Relaxed point defects in Bi3SbS6 (P21/m)

Each is one defect in a periodic cell, named by the atoms that it adds and removes. Nearby atoms may have rearranged, and its site needn't be the most stable one. Unless it was free, the lattice is the bulk crystal's, which may come from another functional.

Pb in place of one Bi atom (Bi17PbS36Sb6, charge +1), relaxed in r2SCAN+rVV10:
60
Lattice="-11.7037 0 -0.0149 3.5497 0 -11.1862 0 -11.8894 0" pbc="T T T"
Sb 1.346 -7.021 -11.087
Sb 1.562 -10.807 -10.927
S -3.764 -2.977 -10.496
S -3.808 -10.953 -10.399
S -3.721 -6.935 -10.404
S 2.597 -5.042 -10.063
S 2.716 -8.838 -9.931
S -8.527 -0.526 -9.605
Bi -1.924 -8.956 -9.476
Bi -1.903 -1.014 -9.542
Bi -1.939 -4.988 -9.436
S -0.035 -10.929 -8.963
S -0.089 -6.972 -8.97
S -0.013 -2.973 -9.011
S -6.936 -11.301 -8.898
S -6.38 -2.983 -8.259
S -6.436 -6.935 -8.234
Bi -8.917 -2.908 -7.428
Bi -8.937 -6.899 -7.333
Pb -9.273 -10.77 -7.149
S -2.873 -4.962 -6.837
S -2.848 -0.932 -6.778
S -2.888 -8.889 -6.702
Bi -5.652 -4.935 -6.494
Bi -5.687 -0.979 -6.456
Bi -5.701 -8.849 -6.309
S -8.396 -4.88 -5.714
S -8.358 -1.072 -5.672
S -8.355 -8.672 -5.507
S 0.3 -2.934 -5.5
S 0.267 -6.909 -5.439
S 0.209 -10.864 -5.345
Bi -2.469 -2.908 -4.888
Bi -2.573 -10.887 -4.779
Bi -2.464 -6.94 -4.81
S -5.27 -2.837 -4.586
S -5.294 -7.031 -4.512
S -5.334 -10.898 -4.423
Bi 0.758 -4.892 -3.71
Bi 0.743 -1.011 -3.694
Bi 0.755 -8.849 -3.641
S -1.748 -4.897 -2.963
S -1.771 -1.035 -2.973
S -1.788 -8.87 -2.939
S -8.096 -5.013 -2.256
S -8.033 -0.992 -2.315
S -8.068 -8.926 -2.192
Bi -6.223 -2.953 -1.761
Bi -6.139 -10.944 -1.689
Bi -6.291 -7.026 -1.685
S -10.766 -10.89 -1.252
S -10.794 -3.005 -1.254
S -10.842 -6.983 -1.24
S -4.263 -4.897 -0.797
S -4.418 -1.039 -0.846
S -4.386 -8.949 -0.747
Sb -9.527 -4.976 -0.205
Sb -9.316 -1.033 -0.161
Sb -9.515 -8.982 -0.109
Sb -2.428 -3.342 -0.036

Pb in place of one Bi atom (Bi17PbS36Sb6, charge -3), loosely relaxed in r2SCAN+rVV10:
60
Lattice="-11.7037 0 -0.0149 3.5497 0 -11.1862 0 -11.8894 0" pbc="T T T"
Sb 1.297 -10.718 -11.102
Sb 1.366 -6.887 -11.048
Sb 1.508 -2.946 -10.978
S -3.757 -10.894 -10.474
S -4.006 -6.803 -10.429
S -3.766 -2.961 -10.392
S 2.644 -8.83 -10.006
S 2.693 -4.973 -9.973
Bi -1.994 -8.831 -9.67
S 2.865 -1.315 -9.73
Bi -1.923 -0.951 -9.555
Bi -1.94 -4.907 -9.49
S -0.059 -10.863 -9.048
S -0.071 -6.923 -8.977
S -0.076 -2.97 -8.957
S -6.269 -10.892 -8.219
S -6.446 -6.955 -8.179
S -6.321 -3.098 -8.166
Pb -9.011 -10.924 -7.522
Bi -8.852 -2.976 -7.462
Bi -8.942 -6.949 -7.298
S -2.931 -8.821 -6.862
S -2.878 -4.895 -6.765
S -2.855 -0.988 -6.796
Bi -5.673 -8.945 -6.408
Bi -5.681 -0.967 -6.425
Bi -5.658 -4.994 -6.289
S -8.391 -1.095 -5.716
S 0.243 -10.805 -5.553
S -8.424 -8.888 -5.641
S -8.369 -5.021 -5.598
S 0.312 -6.849 -5.468
S 0.297 -2.96 -5.423
Bi -2.484 -10.847 -4.913
Bi -2.528 -6.939 -4.819
Bi -2.512 -2.945 -4.818
S -5.261 -10.949 -4.454
S -5.237 -2.985 -4.393
S -5.187 -6.992 -4.307
Bi 0.83 -8.889 -3.841
Bi 0.765 -4.908 -3.652
Bi 0.726 -0.972 -3.696
S -1.711 -8.884 -3.031
S -1.825 -0.87 -3.045
S -1.766 -4.937 -2.943
S -8.106 -0.991 -2.265
S -8.119 -8.937 -2.239
S -8.15 -5.007 -2.173
Bi -6.219 -10.949 -1.733
Bi -6.253 -3.029 -1.682
Bi -6.175 -7.022 -1.557
S -11.013 -2.685 -1.484
S -10.857 -10.895 -1.237
S -10.834 -7.004 -1.224
S -4.17 -9.07 -0.789
S -4.444 -4.962 -0.786
S -4.44 -1.018 -0.849
Sb -9.509 -8.973 -0.166
Sb -9.618 -1.033 -0.228
Sb -9.455 -5.137 -0.092

Pb in place of one Bi atom (Bi17PbS36Sb6, charge -1), relaxed in r2SCAN+rVV10:
60
Lattice="-11.7037 0 -0.0149 3.5497 0 -11.1862 0 -11.8894 0" pbc="T T T"
Sb 1.285 -10.934 -10.997
Sb 1.218 -7.013 -11.025
Sb 1.309 -2.977 -10.999
S -3.887 -10.953 -10.438
S -3.776 -6.962 -10.432
S -3.769 -2.951 -10.411
S 2.618 -8.917 -9.945
S 2.642 -0.996 -9.935
S 2.627 -4.928 -9.841
Bi -1.958 -8.895 -9.515
Bi -1.98 -4.926 -9.5
Bi -1.957 -0.99 -9.517
S -0.101 -10.894 -8.917
S -0.143 -6.959 -8.897
S -0.116 -2.979 -8.901
S -6.447 -10.921 -8.278
S -6.418 -6.923 -8.273
S -6.404 -3.018 -8.263
Bi -8.919 -6.962 -7.484
Bi -8.904 -3.036 -7.491
Bi -8.934 -10.949 -7.439
S -2.856 -8.924 -6.819
S -2.889 -4.944 -6.766
S -2.854 -1.035 -6.777
Bi -5.642 -8.936 -6.466
Bi -5.67 -4.981 -6.391
Bi -5.654 -1.015 -6.448
S -8.395 -8.95 -5.739
S -8.43 -4.996 -5.73
S -8.391 -1.027 -5.726
S 0.331 -10.909 -5.453
S 0.277 -6.935 -5.466
S 0.283 -2.956 -5.42
Bi -2.472 -10.918 -4.867
Bi -2.482 -6.955 -4.826
Bi -2.513 -2.98 -4.808
S -5.219 -10.916 -4.566
S -5.269 -6.993 -4.459
S -5.289 -2.976 -4.446
Bi 0.782 -8.893 -3.75
Bi 0.758 -0.993 -3.673
Bi 0.725 -4.917 -3.644
S -1.742 -8.94 -2.99
S -1.812 -5 -2.973
S -1.768 -0.977 -2.96
S -8.076 -8.827 -2.29
S -8.059 -1.007 -2.287
S -8.073 -4.933 -2.223
Pb -6.081 -10.874 -1.841
Bi -6.212 -6.907 -1.715
Bi -6.207 -2.954 -1.69
S -10.923 -3.097 -1.332
S -10.742 -10.857 -1.222
S -10.872 -6.918 -1.239
S -4.25 -8.807 -0.731
S -4.365 -4.939 -0.745
S -4.286 -1.039 -0.724
Sb -9.414 -8.825 -0.202
Sb -9.632 -4.897 -0.194
Sb -9.257 -0.76 -0.131

Pb in place of one Bi atom (Bi17PbS36Sb6, atomic moments summing to 0.7 μB), relaxed in r2SCAN+rVV10:
60
Lattice="-11.7037 0 -0.0149 3.5497 0 -11.1862 0 -11.8894 0" pbc="T T T"
Sb 1.287 -10.917 -11.014
Sb 1.258 -6.985 -11.018
Sb 1.339 -2.976 -11.011
S -3.891 -10.958 -10.461
S -3.773 -6.956 -10.433
S -3.774 -2.955 -10.428
S 2.632 -8.907 -9.952
S 2.635 -4.943 -9.884
S 2.65 -0.993 -9.947
Bi -1.969 -8.903 -9.501
Bi -1.989 -4.932 -9.512
Bi -1.955 -0.994 -9.502
S -0.094 -10.895 -8.927
S -0.141 -6.968 -8.92
S -0.105 -2.972 -8.935
S -6.422 -10.915 -8.259
S -6.39 -6.97 -8.228
S -6.386 -2.96 -8.227
Bi -8.927 -10.936 -7.463
Bi -8.914 -6.967 -7.461
Bi -8.91 -3.008 -7.464
S -2.889 -8.927 -6.805
S -2.884 -4.958 -6.764
S -2.89 -1.015 -6.775
Bi -5.65 -8.931 -6.414
Bi -5.655 -4.973 -6.376
Bi -5.661 -1.013 -6.401
S -8.424 -8.955 -5.731
S -8.432 -4.987 -5.73
S -8.423 -1.01 -5.721
S 0.28 -10.903 -5.484
S 0.276 -6.931 -5.487
S 0.278 -2.952 -5.459
Bi -2.475 -10.911 -4.806
Bi -2.479 -6.951 -4.823
Bi -2.504 -2.978 -4.819
S -5.26 -10.918 -4.408
S -5.27 -6.967 -4.449
S -5.279 -2.981 -4.438
Bi 0.777 -8.899 -3.773
Bi 0.739 -4.92 -3.691
Bi 0.768 -0.986 -3.721
S -1.736 -8.939 -2.974
S -1.786 -4.985 -2.978
S -1.753 -0.983 -2.966
S -8.063 -8.879 -2.282
S -8.055 -4.943 -2.255
S -8.045 -0.981 -2.284
Pb -6.128 -10.882 -1.771
Bi -6.199 -6.922 -1.709
Bi -6.191 -2.962 -1.695
S -10.842 -6.925 -1.277
S -10.864 -3.065 -1.337
S -10.766 -10.869 -1.231
S -4.3 -8.868 -0.757
S -4.372 -4.946 -0.761
S -4.325 -0.993 -0.755
Sb -9.447 -8.855 -0.2
Sb -9.568 -4.905 -0.225
Sb -9.32 -0.815 -0.15

One Sb vacancy (Bi18S36Sb5, net moment 1 μB), relaxed in r2SCAN+rVV10:
59
Lattice="-11.7037 0 -0.0149 15.2535 0 -11.1713 -23.4075 -11.8894 -0.0297" pbc="T T T"
Sb 1.548 -2.621 -11.01
S -15.397 -10.568 -10.468
S -3.87 -6.503 -10.466
S 8.071 -2.55 -10.327
S 2.601 -4.733 -10.152
S -9.896 -9.382 -9.75
S 3.035 -1.209 -9.631
Bi 9.813 -0.726 -9.568
Bi -13.721 -8.519 -9.541
Bi -1.904 -4.6 -9.387
S -11.784 -6.567 -8.967
S -0.019 -2.62 -8.957
S -11.531 -10.181 -8.95
S -18.059 -11.094 -8.245
S -6.429 -7.173 -8.231
S -6.274 -3.322 -8.177
Bi 2.891 -3.165 -7.557
Bi -20.56 -11.212 -7.47
Bi -8.901 -7.214 -7.346
S -14.584 -9.14 -6.875
S -2.907 -5.179 -6.823
S -2.846 -1.294 -6.832
Bi -17.332 -9.196 -6.4
Bi 6.119 -1.281 -6.352
Bi -5.659 -5.246 -6.334
S -20.08 -9.164 -5.696
S -8.407 -5.272 -5.692
S 3.347 -1.284 -5.705
S -23.134 -11.111 -5.592
S -11.415 -7.207 -5.533
S 0.295 -3.267 -5.468
Bi -25.885 -11.172 -4.931
Bi -14.198 -7.234 -4.845
Bi -2.489 -3.237 -4.836
S -16.936 -11.183 -4.458
S -5.255 -3.199 -4.393
S -16.893 -7.267 -4.35
Bi -22.679 -9.229 -3.834
Bi -10.906 -5.278 -3.793
Bi 0.756 -1.298 -3.777
S -25.179 -9.154 -3.057
S -1.758 -1.175 -3.061
S -13.419 -5.209 -2.985
S -19.811 -8.631 -2.291
S -8.199 -4.584 -2.207
S -8.114 -0.659 -2.211
Bi -29.553 -10.595 -1.772
Bi -17.953 -6.647 -1.807
Bi -6.303 -2.543 -1.734
S -10.92 -2.683 -1.283
S -22.599 -10.695 -1.082
S -22.547 -6.872 -1.1
S -16.2 -8.501 -0.825
S -16.008 -4.724 -0.771
S -4.421 -0.672 -0.84
Sb -21.076 -8.82 -0.167
Sb -21.194 -4.961 -0.143
Sb -9.691 -0.827 -0.111
Sb -14.268 -6.427 -0.047

One Bi vacancy (Bi17S36Sb6, net moment 1 μB), relaxed in r2SCAN+rVV10:
59
Lattice="-11.7037 0 -0.0149 15.2535 0 -11.1713 -23.4075 -11.8894 -0.0297" pbc="T T T"
Sb -5.833 -5.634 -11.097
Sb -9.952 -11.071 -10.787
S -3.928 -7.244 -10.454
S -15.467 -11.111 -10.403
S -3.666 -3.38 -10.354
S 2.59 -4.922 -10.311
S 2.81 -1.253 -10.057
Bi -13.401 -9.274 -9.541
Bi 9.878 -1.356 -9.442
Bi -1.803 -5.125 -9.35
S -11.507 -7.305 -9.122
S -8.707 -9.68 -9.02
S -0.11 -3.243 -8.969
S -11.683 -11.226 -8.922
S -18.51 -10.324 -8.917
S -6.427 -6.616 -8.152
S 5.237 -2.761 -8.179
Bi 2.689 -2.572 -7.368
Bi -8.973 -6.665 -7.29
S -14.585 -8.67 -6.778
S -2.991 -4.688 -6.834
S -2.864 -0.781 -6.743
Bi -5.737 -4.623 -6.415
Bi -17.561 -8.628 -6.28
Bi 5.828 -0.686 -6.281
S 3.226 -0.622 -5.82
S -8.452 -4.606 -5.656
S -20.12 -8.466 -5.605
S -11.461 -6.679 -5.57
S -23.17 -10.596 -5.486
S 0.211 -2.689 -5.514
Bi -25.887 -10.616 -4.884
Bi -14.229 -6.764 -4.94
Bi -2.56 -2.632 -4.894
S -5.344 -2.476 -4.473
S -17.053 -10.63 -4.417
S -16.964 -6.798 -4.45
Bi -10.841 -4.665 -3.878
Bi -22.638 -8.632 -3.823
Bi 0.783 -0.722 -3.794
S -13.46 -8.645 -3.044
S -1.738 -0.781 -2.972
S -13.318 -4.805 -2.88
S -19.797 -9.243 -2.351
S -8.311 -5.332 -2.163
S -8.172 -1.308 -2.16
Bi -29.586 -11.197 -1.755
Bi -18.013 -7.244 -1.818
Bi -6.36 -3.169 -1.648
S -10.914 -2.877 -1.466
S -22.522 -11.023 -1.174
S -27.89 -9.181 -0.885
S -16.059 -5.302 -0.819
S -4.516 -1.324 -0.83
S -22.551 -7.486 -0.741
Sb -13.317 -3.071 -0.715
Sb -14.078 -6.715 -0.165
Sb -20.886 -9.309 -0.078
Sb -9.707 -1.137 -0.091

One S vacancy (Bi18S35Sb6), relaxed in r2SCAN+rVV10:
59
Lattice="-11.7037 0 -0.0149 15.2535 0 -11.1713 -23.4075 -11.8894 -0.0297" pbc="T T T"
Sb 1.328 -6.963 -11.051
Sb 1.328 -2.943 -11.051
S -3.945 -6.87 -10.533
S 7.759 -3.035 -10.518
S -15.449 -10.897 -10.344
S -9.173 -8.965 -10.032
S 2.675 -4.953 -10.012
S 2.531 -0.941 -10.017
Bi -13.499 -9.279 -9.458
Bi -1.778 -4.953 -9.47
Bi 9.908 -0.626 -9.428
S -11.776 -6.926 -8.982
S -0.072 -2.98 -8.967
S -18.201 -10.897 -8.29
S -6.393 -6.955 -8.276
S 5.31 -2.95 -8.261
Bi -20.689 -10.897 -7.554
Bi -8.899 -6.92 -7.547
Bi 2.805 -2.985 -7.532
S -14.618 -8.946 -6.746
S -2.831 -4.953 -6.687
S -2.914 -0.959 -6.731
Bi -17.41 -8.934 -6.414
Bi -5.668 -4.953 -6.4
Bi 5.998 -0.971 -6.384
S -20.185 -8.928 -5.82
S -8.433 -4.953 -5.807
S 3.222 -0.977 -5.791
S -23.216 -10.897 -5.496
S -11.473 -6.931 -5.466
S 0.231 -2.974 -5.452
Bi -25.935 -10.897 -4.845
Bi -14.213 -6.927 -4.821
Bi -2.509 -2.978 -4.806
S -17.015 -6.917 -4.488
S -5.311 -2.988 -4.473
S -17.053 -10.897 -4.424
Bi -22.624 -8.906 -3.745
Bi -10.966 -4.953 -3.74
Bi 0.783 -0.999 -3.716
S -13.463 -4.953 -2.953
S -25.115 -8.933 -2.89
S -1.708 -0.972 -2.86
S -19.758 -8.956 -2.261
S -8.044 -4.953 -2.347
S -8.055 -0.95 -2.246
Bi -29.545 -10.897 -1.728
Bi -17.885 -6.965 -1.746
Bi -6.181 -2.94 -1.731
S -22.489 -10.897 -1.379
S -22.502 -6.991 -1.307
S -10.798 -2.915 -1.292
S -27.792 -8.928 -0.782
S -16.117 -4.953 -0.787
S -4.384 -0.977 -0.753
Sb -24.874 -10.897 -0.679
Sb -20.947 -4.953 -0.177
Sb -21.067 -8.656 -0.148
Sb -9.364 -1.249 -0.133
